Relaxed point defects in Sc2GeSe4 (Fd-3m)

Each is one defect in a periodic cell, named by the atoms that it adds and removes. Nearby atoms may have rearranged, and its site needn't be the most stable one. Unless it was free, the lattice is the bulk crystal's, which may come from another functional.

One Se vacancy (Ge8Sc16Se31, charge +2), loosely relaxed in r2SCAN+rVV10:
55
Lattice="0 11.2532 0 -11.2532 0 0 0 0 11.2532" pbc="T T T"
Sc -11.223 0.035 0.005
Sc -2.8 8.457 0.009
Sc -5.624 5.63 0.065
Se -8.503 0.194 0.181
Se -11.062 2.756 0.186
Se -2.92 5.752 0.164
Se -5.504 8.333 0.164
Ge -4.284 1.351 1.35
Ge -9.906 6.971 1.35
Se -11.056 0.201 2.736
Se -2.893 8.363 2.744
Sc -0.333 2.813 2.814
Sc -8.445 10.922 2.808
Se -2.896 2.942 2.932
Se -0.106 5.452 2.932
Se -5.576 5.68 2.877
Sc -2.828 5.671 2.878
Se -8.315 8.359 2.93
Sc -5.585 8.428 2.877
Se -5.806 11.15 2.926
Ge -7.206 4.052 4.044
Ge -1.369 9.888 4.255
Se -0.125 2.906 5.469
Se -8.352 11.131 5.462
Sc -5.659 0.07 5.614
Sc -11.186 5.601 5.62
Se -2.643 5.554 5.557
Se -5.703 8.613 5.555
Se -2.955 0.155 5.714
Se -5.595 2.873 5.669
Sc -2.848 2.869 5.662
Se -8.383 5.663 5.671
Se -11.101 8.304 5.716
Sc -8.387 8.409 5.662
Ge -9.894 1.361 6.967
Ge -4.205 7.052 7.049
Se -5.524 0.168 8.313
Se -2.907 2.741 8.345
Se -11.089 5.738 8.319
Se -8.517 8.353 8.345
Sc -2.819 0.021 8.423
Se -8.322 2.937 8.394
Sc -5.593 2.875 8.417
Sc -8.38 5.666 8.419
Sc -11.237 8.443 8.425
Se -2.696 8.562 8.547
Se -5.702 5.554 8.62
Se -0.099 11.162 8.56
Ge -1.374 4.26 9.88
Ge -6.994 9.882 9.878
Sc -8.427 2.83 10.955
Se -5.773 2.934 11.147
Se -8.321 5.484 11.149
Se -0.085 8.591 11.143
Se -2.667 11.172 11.142

One Se vacancy (Ge8Sc16Se31, charge -2), relaxed in r2SCAN+rVV10:
55
Lattice="0 11.2532 0 -11.2532 0 0 0 0 11.2532" pbc="T T T"
Se -2.563 0.032 0.012
Sc -2.694 8.549 0.002
Se -11.215 8.699 0.001
Sc -11.083 0.18 0.066
Se -8.382 0.339 0.357
Se -10.932 2.883 0.372
Ge -4.29 1.401 1.41
Ge -9.854 6.97 1.409
Se -5.596 5.651 2.588
Sc -2.948 5.616 2.72
Sc -5.619 8.297 2.713
Se -2.934 8.301 2.661
Se -11.047 0.2 2.852
Se -2.717 2.873 2.863
Se -8.366 8.536 2.85
Sc -0.009 2.869 3.045
Se -0.216 5.553 3.011
Se -5.688 11.035 3.004
Sc -8.376 11.249 3.025
Ge -1.395 9.868 4.217
Ge -8.149 3.106 4.452
Se -5.724 8.355 5.443
Se -2.901 5.528 5.451
Se -5.723 2.565 5.638
Sc -3.05 2.804 5.572
Se -8.69 5.545 5.637
Sc -8.449 8.211 5.562
Se -8.185 10.867 5.648
Se -0.391 3.075 5.669
Sc -0.148 5.725 5.706
Sc -5.541 11.106 5.705
Se -2.859 0.1 5.804
Se -11.158 8.408 5.79
Ge -9.455 1.805 6.233
Ge -4.196 7.062 7.041
Se -8.468 8.252 8.249
Sc -5.687 2.782 8.317
Se -3.022 2.788 8.256
Sc -8.477 5.585 8.312
Se -5.42 0.018 8.441
Se -5.75 5.51 8.413
Se -11.236 5.859 8.44
Sc -2.619 0.104 8.543
Se -8.397 2.875 8.46
Sc -11.154 8.656 8.533
Se -11.195 0.079 8.649
Se -2.556 8.702 8.627
Ge -1.345 4.181 9.864
Ge -7.076 9.9 9.876
Se -5.69 3.001 11.031
Se -8.256 5.589 11.031
Sc -8.341 2.934 11.058
Sc -5.569 5.682 11.171
Se -2.827 5.806 11.242
Se -5.431 8.417 11.241

One Sc vacancy (Ge8Sc15Se32, charge -3), relaxed in r2SCAN+rVV10:
55
Lattice="0 11.2532 0 -11.2532 0 0 0 0 11.2532" pbc="T T T"
Sc -5.625 5.626 0.003
Sc -2.764 8.484 0.027
Se -8.496 0.107 0.097
Se -11.149 2.757 0.1
Se -2.935 5.736 0.127
Se -5.511 8.316 0.119
Ge -4.219 1.33 1.339
Ge -9.92 7.027 1.337
Se -8.566 2.694 2.69
Se -5.521 5.738 2.708
Se -2.92 8.329 2.712
Se -11.148 0.106 2.763
Sc -0.041 2.757 2.758
Sc -2.812 5.63 2.806
Sc -5.62 8.446 2.798
Sc -8.496 11.217 2.754
Se -2.728 2.926 2.925
Se -0.134 5.501 2.941
Se -8.325 8.528 2.918
Se -5.749 11.125 2.94
Ge -7.048 4.2 4.2
Ge -1.342 9.912 4.226
Se -0.131 2.932 5.51
Se -2.704 5.53 5.522
Se -5.723 8.551 5.51
Se -8.318 11.12 5.505
Sc -5.626 0.005 5.624
Sc -2.814 2.818 5.628
Sc -11.247 5.625 5.623
Sc -8.433 8.438 5.62
Se -2.935 0.136 5.739
Se -5.524 2.712 5.74
Se -8.536 5.725 5.73
Se -11.115 8.317 5.735
Ge -9.906 1.342 7.021
Ge -4.205 7.051 7.047
Se -5.503 0.132 8.305
Se -2.92 2.722 8.332
Se -11.11 5.748 8.304
Se -8.522 8.329 8.323
Sc -8.432 5.625 8.446
Sc -2.756 0.031 8.49
Sc -5.625 2.809 8.455
Se -8.324 2.927 8.535
Sc -11.211 8.491 8.486
Se -0.106 11.142 8.476
Se -5.725 5.517 8.551
Se -2.688 8.553 8.552
Ge -1.329 4.227 9.911
Ge -7.026 9.921 9.909
Se -5.738 2.934 11.135
Se -8.316 5.515 11.127
Se -0.104 8.489 11.143
Se -2.756 11.141 11.145
Sc -8.486 2.766 11.219

One Ge vacancy (Ge7Sc16Se32, charge -2), relaxed in r2SCAN+rVV10:
55
Lattice="0 11.2532 0 -11.2532 0 0 0 0 11.2532" pbc="T T T"
Se -8.55 0.123 0.115
Se -11.145 2.704 0.123
Sc -8.434 2.833 0.118
Sc -5.638 5.621 0.096
Se -2.913 5.754 0.1
Se -5.487 8.342 0.099
Ge -4.242 1.433 1.43
Ge -9.824 7.014 1.431
Se -11.147 0.1 2.688
Se -2.904 8.338 2.678
Sc -8.429 0.113 2.826
Sc -11.145 2.818 2.835
Se -8.488 2.77 2.781
Sc -2.908 5.613 2.824
Se -5.567 5.686 2.753
Sc -5.629 8.346 2.821
Se -2.673 2.912 2.921
Se -0.152 5.51 2.924
Se -8.331 8.587 2.907
Se -5.733 11.106 2.924
Ge -1.412 9.847 4.218
Se -0.153 2.905 5.534
Se -2.674 5.525 5.525
Se -5.728 8.583 5.521
Se -8.348 11.103 5.523
Sc -5.651 0.111 5.62
Sc -2.933 2.823 5.623
Sc -11.146 5.606 5.615
Sc -8.431 8.327 5.606
Se -2.941 0.115 5.744
Se -5.597 2.768 5.676
Se -8.489 5.663 5.668
Se -11.142 8.319 5.729
Ge -9.823 1.43 7.011
Ge -4.242 7.014 7.01
Se -5.517 0.103 8.34
Se -2.942 2.702 8.331
Sc -5.655 2.826 8.333
Sc -8.433 5.613 8.325
Se -11.15 5.752 8.33
Se -8.553 8.325 8.313
Sc -2.815 0.004 8.439
Sc -11.249 8.448 8.427
Se -2.697 8.555 8.529
Se -0.106 11.155 8.539
Se -8.351 2.916 8.595
Se -5.739 5.52 8.59
Ge -1.411 4.221 9.846
Ge -7.036 9.84 9.85
Se -5.733 2.92 11.112
Se -8.341 5.537 11.109
Se -0.084 8.555 11.129
Se -2.697 11.161 11.14
Sc -11.248 0.006 11.245
Sc -2.784 8.46 11.227

One interstitial Se atom (Ge8Sc16Se33, charge -2), loosely relaxed in r2SCAN+rVV10:
57
Lattice="0 11.2532 0 -11.2532 0 0 0 0 11.2532" pbc="T T T"
Sc -8.666 2.792 0.016
Sc -5.804 5.515 0.016
Se -8.704 0.102 0.09
Se -3.023 5.559 0.05
Se -0.107 2.596 0.228
Sc -0.294 11.141 0.34
Ge -3.984 1.47 1.342
Ge -9.912 7.092 1.476
Se -1.977 0.474 2.341
Se -2.814 8.326 2.475
Sc -8.063 0.09 2.724
Se -8.7 2.725 2.707
Se -5.515 5.815 2.699
Sc -5.465 8.477 2.674
Sc -2.753 5.729 2.796
Se -5.432 11.24 2.823
Sc -0.293 2.476 2.935
Se -0.096 5.374 2.88
Se -8.087 8.595 2.866
Se -10.566 11.076 2.999
Se -3.012 3.219 3.177
Ge -7.025 4.208 4.14
Ge -1.393 9.974 4.093
Se -5.492 8.673 5.392
Se -2.605 5.776 5.538
Sc -8.215 8.534 5.538
Se -8.081 11.205 5.468
Sc -5.463 0.138 5.582
Se -0.154 3.033 5.621
Sc -11.119 5.767 5.558
Se -10.907 8.43 5.648
Se -2.81 0.337 5.743
Se -8.404 5.785 5.678
Sc -2.855 3.046 5.8
Se -5.544 2.834 5.85
Ge -9.916 1.334 6.973
Ge -4.245 7.067 7.003
Se -5.516 0.111 8.243
Se -11.104 5.86 8.216
Sc -2.761 0.017 8.338
Se -8.402 8.395 8.29
Sc -11.119 8.52 8.31
Se -2.603 8.531 8.296
Sc -8.48 5.656 8.414
Sc -5.808 2.793 8.542
Se -3.032 2.762 8.506
Se -8.55 2.909 8.515
Se -5.857 5.44 8.623
Se -0.101 11.197 8.698
Ge -1.39 4.203 9.858
Ge -7.019 9.928 9.863
Se -3.011 10.894 10.848
Sc -2.857 8.268 11.022
Se -0.157 8.453 11.042
Se -6.024 2.878 11.179
Se -8.544 5.546 11.156
Se -5.544 8.21 11.234

One interstitial Sc atom (Ge8Sc17Se32, charge +3), relaxed in r2SCAN+rVV10:
57
Lattice="0 11.2532 0 -11.2532 0 0 0 0 11.2532" pbc="T T T"
Sc -8.441 2.802 0.015
Sc -2.803 2.783 0.007
Sc -5.677 5.676 -0.001
Se -8.52 0.115 0.132
Se -11.222 2.675 0.12
Se -2.93 5.648 0.096
Se -5.49 8.349 0.111
Ge -9.826 7.043 1.4
Ge -4.424 1.194 1.606
Se -11.202 0.086 2.696
Se -8.546 2.685 2.697
Se -5.508 5.681 2.69
Se -2.908 8.332 2.666
Se -2.718 2.906 2.847
Se -0.12 5.481 2.838
Sc -2.815 5.661 2.839
Sc -5.616 8.336 2.824
Sc -8.543 11.229 2.841
Sc -11.216 2.783 2.862
Se -8.312 8.535 2.918
Se -5.8 11.078 3.021
Ge -7.041 4.197 4.231
Ge -1.422 9.82 4.236
Se -0.137 2.919 5.525
Se -2.697 5.499 5.511
Sc -11.239 5.625 5.491
Se -5.706 8.539 5.526
Se -8.324 11.136 5.538
Sc -2.817 2.816 5.631
Sc -8.419 8.423 5.621
Se -2.921 0.135 5.732
Se -5.5 2.698 5.748
Se -8.533 5.708 5.719
Se -11.134 8.327 5.706
Sc -5.624 11.243 5.762
Ge -9.818 1.42 7.013
Ge -4.199 7.041 7.02
Se -11.068 5.807 8.223
Se -8.529 8.317 8.325
Se -5.482 0.117 8.414
Se -2.911 2.713 8.418
Sc -5.666 2.815 8.418
Sc -8.335 5.62 8.423
Sc -11.224 8.541 8.405
Sc -2.782 11.211 8.393
Se -8.337 2.912 8.585
Se -5.679 5.507 8.562
Se -2.681 8.54 8.554
Se -0.087 11.201 8.55
Ge -1.193 4.425 9.646
Ge -7.043 9.825 9.852
Se -8.352 5.494 11.137
Se -0.112 8.517 11.116
Se -2.676 11.207 11.134
Se -5.662 2.928 11.162
Sc -2.798 8.43 11.236
Sc -11.187 11.186 11.249

One interstitial Sc atom (Ge8Sc17Se32, charge +1), relaxed in r2SCAN+rVV10:
57
Lattice="0 11.2532 0 -11.2532 0 0 0 0 11.2532" pbc="T T T"
Se -5.875 2.901 0.045
Se -8.329 5.529 0.01
Sc -8.58 2.844 0.096
Sc -5.605 5.604 0.142
Se -5.374 8.257 0.138
Se -8.621 0.162 0.172
Se -0.215 2.529 0.223
Se -2.894 5.595 0.178
Ge -4.925 0.676 0.686
Sc -2.318 1.245 1.429
Ge -9.779 7.069 1.462
Se -0.213 0.087 2.59
Se -2.834 8.493 2.593
Se -8.709 2.652 2.771
Se -5.435 5.845 2.824
Sc -5.582 8.516 2.83
Sc -2.762 5.797 2.91
Sc -8.585 11.214 2.851
Se -5.904 11.245 2.905
Sc -0.034 2.972 3.011
Se -2.841 3.114 3.042
Se -0.081 5.571 2.966
Se -8.287 8.538 2.972
Ge -7.007 4.216 4.187
Ge -1.413 9.776 4.314
Se -2.998 0.275 5.496
Se -5.609 8.704 5.491
Se -8.375 11.115 5.505
Sc -5.694 0.142 5.589
Se -0.171 2.916 5.618
Se -2.599 5.655 5.596
Sc -2.871 2.976 5.732
Sc -11.111 5.613 5.68
Se -10.947 8.25 5.67
Sc -8.281 8.389 5.74
Se -5.581 2.856 5.834
Se -8.375 5.665 5.786
Ge -9.733 1.48 7.01
Ge -4.255 7.038 7.03
Sc -2.764 11.197 8.109
Se -5.437 0.17 8.228
Se -11.011 5.736 8.317
Sc -11.012 8.379 8.307
Se -2.591 8.458 8.339
Se -0.037 11.137 8.29
Se -2.934 2.679 8.411
Se -8.36 8.389 8.399
Sc -8.328 5.729 8.526
Sc -5.678 2.851 8.556
Se -8.376 2.971 8.69
Se -5.667 5.49 8.736
Ge -1.387 4.222 9.802
Ge -6.439 10.382 10.381
Se -2.547 10.866 10.736
Sc -11.129 11.032 10.924
Se -0.014 8.416 11.017
Sc -2.7 8.223 11.078

One interstitial Ge atom (Ge9Sc16Se32, charge +4), relaxed in r2SCAN+rVV10:
57
Lattice="0 11.2532 0 -11.2532 0 0 0 0 11.2532" pbc="T T T"
Sc -5.676 5.649 0
Se -2.963 5.591 0.03
Se -5.577 8.313 0.021
Sc -8.664 2.717 0.084
Se -8.637 0.026 0.166
Se -0.315 2.384 0.438
Ge -4.393 1.542 1.251
Ge -9.759 7.133 1.375
Ge -1.934 0.897 1.941
Se -2.851 8.445 2.516
Se -5.446 5.789 2.653
Sc -2.772 5.811 2.732
Sc -5.517 8.445 2.707
Se -8.623 2.643 2.773
Se -5.629 11.242 2.812
Se -0.043 5.674 2.917
Se -11.121 11.135 2.931
Sc -8.309 11.2 2.862
Se -8.167 8.513 2.991
Sc -11.222 3.056 3.086
Se -2.75 3.176 3.142
Ge -7.024 4.252 4.153
Ge -1.449 9.697 4.372
Se -8.161 11.082 5.548
Sc -5.51 0.111 5.607
Se -2.843 0.299 5.627
Se -2.764 5.716 5.573
Se -5.534 8.513 5.556
Se -5.569 2.8 5.74
Se -0.162 3.068 5.697
Sc -11.162 5.749 5.666
Se -10.947 8.396 5.685
Sc -8.265 8.394 5.68
Sc -2.858 2.979 5.784
Se -8.466 5.693 5.751
Ge -9.765 1.431 6.938
Ge -4.188 7.073 6.991
Sc -2.785 0.081 8.262
Se -5.454 0.165 8.26
Se -11.129 5.784 8.29
Sc -11.172 8.41 8.33
Se -2.772 8.496 8.349
Sc -5.679 2.814 8.403
Sc -8.475 5.637 8.439
Se -5.634 5.64 8.426
Se -8.473 8.328 8.384
Se -0.057 11.157 8.409
Se -2.966 2.784 8.475
Se -8.423 2.893 8.609
Ge -7.021 9.914 9.82
Ge -1.344 4.174 9.892
Se -2.776 10.933 10.896
Se -0.178 8.378 11.004
Sc -11.243 10.984 11.028
Se -5.979 2.912 11.135
Sc -2.87 8.287 11.088
Se -8.417 5.444 11.176

One interstitial Ge atom (Ge9Sc16Se32, charge +2), relaxed in r2SCAN+rVV10:
57
Lattice="0 11.2532 0 -11.2532 0 0 0 0 11.2532" pbc="T T T"
Sc -2.802 8.384 0.014
Se -8.503 0.106 0.123
Se -11.172 2.666 0.113
Se -2.928 5.727 0.085
Se -5.499 8.347 0.138
Ge -9.831 7.018 1.401
Ge -4.457 1.288 1.572
Se -11.183 0.101 2.686
Se -8.557 2.701 2.676
Se -5.53 5.693 2.699
Se -2.937 8.32 2.701
Sc -2.831 5.636 2.826
Sc -5.648 8.368 2.846
Sc -8.513 11.239 2.842
Sc -11.228 2.791 2.866
Se -2.732 2.891 2.887
Se -0.137 5.482 2.856
Se -8.348 8.537 2.922
Se -5.831 11.076 3.04
Ge -7.038 4.188 4.227
Ge -1.422 9.831 4.214
Se -0.108 2.927 5.528
Se -2.701 5.484 5.503
Sc -11.244 5.643 5.523
Se -8.35 11.154 5.546
Sc -2.795 2.793 5.627
Sc -8.44 8.441 5.623
Se -5.73 8.531 5.551
Se -2.929 0.106 5.726
Se -8.531 5.729 5.698
Se -11.154 8.35 5.702
Sc -5.644 11.242 5.729
Se -5.486 2.699 5.755
Ge -9.83 1.421 7.036
Ge -4.19 7.037 7.025
Se -11.072 5.833 8.212
Se -8.534 8.35 8.323
Se -5.485 0.133 8.397
Se -2.893 2.727 8.372
Sc -5.64 2.828 8.43
Sc -8.367 5.652 8.403
Sc -11.237 8.514 8.405
Sc -2.791 11.222 8.387
Se -8.323 2.94 8.551
Se -5.692 5.527 8.552
Se -2.698 8.551 8.575
Se -0.101 11.183 8.562
Ge -1.285 4.459 9.682
Ge -7.019 9.829 9.851
Se -8.348 5.504 11.113
Se -0.102 8.502 11.125
Se -2.664 11.165 11.137
Ge -2.521 2.509 11.246
Sc -8.389 2.806 11.238
Se -5.732 2.929 11.17
Sc -5.663 5.663 11.252
Sc -11.161 11.161 11.251

One interstitial Ge atom (Ge9Sc16Se32, charge +1, atomic moments summing to 0.7 μB), relaxed in r2SCAN+rVV10:
57
Lattice="0 11.2532 0 -11.2532 0 0 0 0 11.2532" pbc="T T T"
Sc -8.414 2.79 0.049
Sc -5.675 5.678 -0.001
Se -2.945 5.751 0.074
Se -5.491 8.368 0.097
Se -8.5 0.092 0.155
Se -11.127 2.647 0.173
Ge -9.847 7.019 1.413
Ge -4.33 1.435 1.527
Se -2.903 8.36 2.647
Se -11.179 0.077 2.703
Se -8.553 2.669 2.746
Se -5.5 5.748 2.681
Sc -2.817 5.68 2.825
Sc -5.617 8.428 2.819
Sc -11.231 2.78 2.886
Se -0.123 5.477 2.888
Se -8.317 8.512 2.927
Sc -8.474 11.204 2.871
Se -2.733 2.972 2.969
Se -5.806 11.095 3.007
Ge -7.021 4.213 4.206
Ge -1.419 9.833 4.222
Se -0.148 2.932 5.546
Se -2.698 5.55 5.512
Se -5.697 8.522 5.53
Sc -2.846 2.842 5.627
Sc -11.232 5.643 5.578
Sc -8.4 8.398 5.621
Se -8.347 11.104 5.565
Se -2.936 0.144 5.705
Se -5.553 2.695 5.746
Se -8.523 5.695 5.719
Se -11.105 8.342 5.685
Sc -5.648 11.23 5.675
Ge -9.832 1.42 7.027
Ge -4.216 7.021 7.045
Se -11.095 5.804 8.247
Se -2.971 2.726 8.288
Se -8.51 8.317 8.316
Se -5.479 0.118 8.367
Sc -5.681 2.814 8.431
Sc -8.425 5.619 8.429
Sc -11.202 8.473 8.378
Sc -2.78 11.224 8.365
Se -2.666 8.547 8.507
Se -0.075 11.178 8.543
Se -8.359 2.905 8.606
Se -5.744 5.497 8.571
Ge -1.416 4.32 9.737
Ge -7.02 9.844 9.839
Se -0.085 8.502 11.095
Se -2.642 11.125 11.078
Ge -2.557 2.533 11.243
Se -5.756 2.952 11.181
Se -8.368 5.5 11.151
Sc -2.782 8.409 11.204
Sc -11.16 11.163 11.249

Se in place of one Sc atom (Ge8Sc15Se33, charge -1), loosely relaxed in r2SCAN+rVV10:
56
Lattice="0 11.2532 0 -11.2532 0 0 0 0 11.2532" pbc="T T T"
Sc -5.6 5.683 0.006
Se -11.21 7.829 0.001
Se -8.591 0.402 0.061
Se -5.392 8.398 0.068
Sc -2.619 8.236 0.217
Se -3.015 5.619 0.441
Ge -4.197 1.439 1.373
Ge -9.713 6.664 1.524
Se -0.021 0.42 2.494
Se -8.779 3.084 2.521
Sc -0.258 3.091 2.628
Sc -8.595 0.338 2.727
Se -5.823 5.909 2.724
Sc -5.85 8.663 2.74
Se -8.557 8.866 2.746
Se -5.85 0.146 2.921
Se -3.101 8.399 2.908
Se -0.454 5.727 3.031
Se -2.963 2.969 3.072
Sc -3.107 5.682 3.092
Ge -7.075 4.17 4.136
Ge -1.327 9.821 4.189
Se -0.106 2.872 5.342
Se -8.521 5.805 5.426
Sc -8.556 8.589 5.438
Se -5.918 8.632 5.37
Se -8.453 0.097 5.503
Sc -0.009 5.568 5.609
Sc -5.676 11.247 5.669
Sc -2.754 2.618 5.793
Se -2.744 5.387 5.812
Se -2.91 11.122 5.766
Se -5.384 2.608 5.928
Se -11.213 8.263 5.856
Ge -9.938 1.466 7.106
Ge -4.151 7.078 7.092
Se -8.34 8.258 8.128
Se -10.799 5.477 8.193
Sc -8.132 5.568 8.153
Se -8.092 2.884 8.404
Se -5.434 11.126 8.431
Se -2.678 2.381 8.483
Se -5.405 5.393 8.535
Sc -2.66 10.911 8.514
Sc -5.38 2.622 8.565
Sc -11.016 8.125 8.575
Se -11.228 10.797 8.589
Se -2.485 8.169 8.751
Ge -1.522 4.586 9.716
Ge -7.1 9.787 9.905
Se -8.188 5.703 10.814
Sc -8.559 3.073 11.062
Se -11.211 0.014 11.194
Se -5.788 2.97 11.245
Se -11.247 3.462 11.236
Se -2.516 10.908 11.18

Se in place of one Sc atom (Ge8Sc15Se33, charge -3), loosely relaxed in r2SCAN+rVV10:
56
Lattice="0 11.2532 0 -11.2532 0 0 0 0 11.2532" pbc="T T T"
Se -5.956 2.823 0.012
Se -3.172 5.602 0.036
Se -0.115 2.66 0.068
Se -8.659 -0.001 0.313
Ge -4.109 1.463 1.273
Ge -9.956 7.003 1.282
Se -1.036 0.033 1.893
Se -2.995 8.294 2.437
Se -5.685 5.826 2.631
Sc -5.621 8.517 2.637
Se -8.749 2.763 2.67
Se -0.258 5.478 2.733
Sc -2.961 5.688 2.724
Sc -0.273 2.647 2.789
Se -5.497 0.025 2.9
Sc -8.196 0.065 2.888
Se -8.239 8.662 2.949
Se -2.955 3.066 3.084
Se -10.699 0.276 3.841
Ge -7.01 4.109 4.1
Ge -1.492 9.946 4.052
Sc -11.197 5.775 5.428
Se -5.471 8.608 5.369
Se -0.225 3.174 5.512
Se -2.726 5.786 5.471
Se -8.427 5.65 5.561
Se -10.899 8.391 5.621
Sc -8.217 8.415 5.595
Sc -5.366 0.067 5.687
Se -2.717 0.322 5.728
Se -7.997 11.087 5.706
Sc -2.824 3.049 5.767
Se -5.484 2.744 5.9
Ge -9.907 1.291 6.857
Ge -4.221 7.113 7.041
Se -11.07 5.737 8.085
Sc -8.461 5.428 8.328
Se -8.34 8.157 8.29
Sc -11.031 8.416 8.309
Se -2.511 8.571 8.317
Se -5.254 0.021 8.363
Sc -2.5 0.047 8.414
Se -8.41 2.673 8.503
Se -2.859 2.767 8.498
Se -11.102 11.122 8.542
Sc -5.641 2.668 8.572
Se -5.826 5.311 8.571
Ge -1.302 4.335 9.907
Ge -7.153 9.986 9.855
Se -8.562 5.374 11.026
Se -0.187 8.21 10.974
Sc -2.864 8.286 11.025
Se -2.835 10.947 11.035
Sc -8.718 2.631 11.228
Sc -5.873 5.547 11.192
Se -5.673 8.307 11.164

Se in place of one Sc atom (Ge8Sc15Se33, charge -5), relaxed in r2SCAN+rVV10:
56
Lattice="0 11.2532 0 -11.2532 0 0 0 0 11.2532" pbc="T T T"
Se -2.96 5.669 0.119
Se -5.648 7.991 0.065
Se -0.059 8.309 0.07
Se -8.589 0.023 0.163
Sc -2.836 8.651 0.204
Se -11.151 2.847 0.3
Ge -3.761 1.096 1.284
Ge -9.787 6.957 1.398
Se -1.737 10.907 1.4
Se -8.391 2.834 2.539
Se -5.645 5.51 2.616
Sc -5.771 8.27 2.701
Se -5.578 11.021 2.658
Sc -8.31 0.092 2.805
Sc -2.884 5.581 2.811
Se -3.154 8.162 2.821
Sc -11.134 3.069 2.978
Se -8.445 8.666 3.017
Se -2.538 2.983 3.058
Se -0.184 5.787 3.063
Ge -1.163 10.041 3.685
Se -10.707 0.607 3.802
Ge -7.048 4.16 4.253
Sc -5.318 11.153 5.292
Se -5.699 8.422 5.389
Se -2.63 0.07 5.502
Se -5.332 2.62 5.514
Se -7.935 11.21 5.479
Se -2.78 5.63 5.609
Sc -2.67 2.87 5.68
Se -0.04 3.31 5.749
Se -8.625 5.93 5.681
Sc -0.038 5.995 5.788
Sc -8.411 8.588 5.76
Se -11.071 8.618 5.958
Ge -10.09 1.167 6.715
Ge -4.21 7.129 7.129
Se -5.464 0.009 7.849
Sc -5.694 2.638 8.241
Se -2.968 2.624 8.33
Se -8.453 2.785 8.26
Sc -8.46 5.615 8.333
Sc -2.771 11.184 8.289
Se -5.748 5.345 8.361
Se -11.104 5.893 8.436
Se -8.336 8.356 8.455
Se -0.15 0.05 8.71
Se -2.488 8.527 8.701
Sc -11.034 8.632 8.654
Ge -1.316 4.192 9.973
Ge -6.687 10.084 10.049
Se -4.129 10.836 10.607
Se -5.819 2.705 10.912
Se -8.341 5.329 10.944
Sc -8.502 2.652 11.008
Sc -5.687 5.316 11.083

Se in place of one Sc atom (Ge8Sc15Se33, charge -4, atomic moments summing to 0.7 μB), relaxed in r2SCAN+rVV10:
56
Lattice="0 11.2532 0 -11.2532 0 0 0 0 11.2532" pbc="T T T"
Se -2.934 5.626 0.096
Se -5.617 7.966 0.051
Se -0.081 8.391 0.072
Se -8.597 11.229 0.107
Sc -2.846 8.578 0.185
Se -11.156 2.83 0.299
Ge -3.821 1.14 1.338
Ge -9.816 6.986 1.37
Se -1.81 10.915 1.424
Se -8.381 2.789 2.529
Se -5.619 5.475 2.616
Sc -5.749 8.228 2.698
Se -5.588 10.984 2.66
Sc -8.3 0.054 2.765
Sc -2.86 5.566 2.8
Se -3.133 8.139 2.803
Sc -11.116 3.067 2.971
Se -8.422 8.624 2.991
Se -2.519 2.973 3.067
Se -0.154 5.775 3.058
Se -10.716 0.568 3.708
Ge -1.205 10.05 3.761
Ge -7.051 4.146 4.243
Sc -5.348 11.144 5.303
Se -5.684 8.42 5.384
Se -2.653 0.091 5.515
Se -5.347 2.619 5.5
Se -7.961 11.205 5.466
Se -2.763 5.652 5.607
Sc -2.679 2.904 5.689
Se -8.603 5.942 5.719
Sc -8.388 8.595 5.744
Se -0.036 3.308 5.751
Sc -0.016 6 5.792
Se -11.056 8.643 5.932
Ge -10.077 1.217 6.783
Ge -4.211 7.124 7.131
Se -5.504 0.003 7.885
Sc -5.723 2.644 8.226
Se -3 2.628 8.328
Se -8.488 2.817 8.267
Sc -2.758 11.196 8.276
Se -5.758 5.343 8.376
Sc -8.45 5.656 8.366
Se -11.091 5.952 8.446
Se -8.316 8.443 8.484
Se -0.157 0.099 8.73
Se -2.49 8.538 8.67
Sc -11.048 8.682 8.66
Ge -1.288 4.176 9.946
Ge -6.696 10.042 10.072
Se -4.027 10.851 10.621
Se -5.845 2.678 10.893
Sc -8.517 2.64 11.008
Se -8.335 5.331 10.98
Sc -5.676 5.288 11.087

Se in place of one Ge atom (Ge7Sc16Se33, charge +2), loosely relaxed in r2SCAN+rVV10:
56
Lattice="0 11.2532 0 -11.2532 0 0 0 0 11.2532" pbc="T T T"
Sc -8.479 2.754 0.048
Se -8.597 0.021 0.052
Se -11.205 2.68 0.082
Se -2.912 5.763 0.173
Se -5.519 8.329 0.165
Ge -4.222 1.431 1.399
Ge -9.832 7.033 1.384
Se -8.612 2.601 2.676
Se -5.423 5.802 2.728
Sc -11.212 2.806 2.801
Sc -2.707 5.599 2.848
Se -2.83 8.429 2.79
Sc -5.667 8.505 2.837
Sc -8.457 11.249 2.776
Se -0.027 11.229 2.798
Se -2.678 2.933 2.9
Se -0.05 5.493 2.916
Se -8.346 8.523 2.91
Se -5.778 11.154 2.887
Ge -1.427 9.826 4.193
Se -6.558 4.698 4.697
Se -0.06 2.898 5.511
Se -2.708 5.46 5.526
Se -5.799 8.517 5.521
Se -8.365 11.178 5.479
Sc -5.701 11.18 5.547
Sc -2.736 2.784 5.576
Sc -0.038 5.57 5.582
Se -0.019 8.419 5.616
Sc -8.476 8.52 5.592
Se -2.848 11.232 5.594
Se -5.451 2.649 5.741
Se -8.589 5.816 5.773
Ge -4.267 6.983 7
Ge -9.808 1.443 7.064
Se -5.524 0.096 8.242
Se -2.878 2.644 8.283
Se -11.165 5.765 8.283
Se -8.616 8.406 8.317
Sc -5.601 2.801 8.444
Sc -0.076 8.474 8.447
Sc -2.817 11.197 8.424
Se -5.739 5.527 8.544
Sc -8.469 5.671 8.482
Se -2.766 8.505 8.545
Se -0.144 11.144 8.516
Se -8.314 2.957 8.562
Ge -1.447 4.227 9.826
Ge -7.03 9.816 9.819
Se -5.733 2.9 11.142
Se -0.136 8.548 11.115
Se -2.756 11.16 11.104
Se -8.327 5.498 11.174
Sc -5.633 5.6 11.248
Sc -2.802 8.477 11.231
Sc -0.069 11.226 11.179
